Relaxed structures from a DFT study of gaseous MnMe(CO)3; name: tricarbonyl(methyl)manganese

They can include metastable forms and fragments. An ion may have rearranged or come apart. Learned potentials proposed many of the starting structures.

The neutral form of MnMe(CO)3 (4 C, 3 H, 1 Mn and 3 O atoms, singlet), relaxed in ωB97X-D3(BJ):
11
pbc="F F F"
Mn -0.371 0.299 -0.095
C 0.551 -0.685 -1.522
H -0.268 -1.241 -2.016
H 1.388 -1.369 -1.389
H 0.871 0.113 -2.218
C -1.569 1.436 0.743
O -2.301 2.135 1.267
C -0.596 -1.002 1.113
O -0.683 -1.856 1.865
C 1.027 0.915 0.836
O 1.95 1.253 1.416

The cation of MnMe(CO)3 (4 C, 3 H, 1 Mn and 3 O atoms, charge +1, sextet), relaxed in ωB97X-D3(BJ):
11
pbc="F F F"
Mn -0.135 0.015 0.027
C 1.854 -0.171 -0.259
H 2.162 -1.223 -0.254
H 2.161 0.255 -1.22
H 2.423 0.34 0.524
C -1.534 -1.013 -1.545
O -2.092 -1.544 -2.352
C -1.058 -0.829 2.007
O -1.392 -1.263 2.979
C -1.037 2.181 0.05
O -1.353 3.251 0.044

The anion of MnMe(CO)3 (4 C, 3 H, 1 Mn and 3 O atoms, charge -1, doublet), relaxed in ωB97X-D3(BJ):
11
pbc="F F F"
Mn -0.234 -0.274 -0.183
C 1.517 -0.645 0.841
H 2.241 -1.146 0.178
H 1.339 -1.307 1.703
H 2.016 0.252 1.229
C -1.673 -0.732 -1.141
O -2.604 -1.052 -1.764
C 0.177 0.999 -1.365
O 0.385 1.906 -2.062
C -1.26 0.649 0.948
O -1.903 1.349 1.617
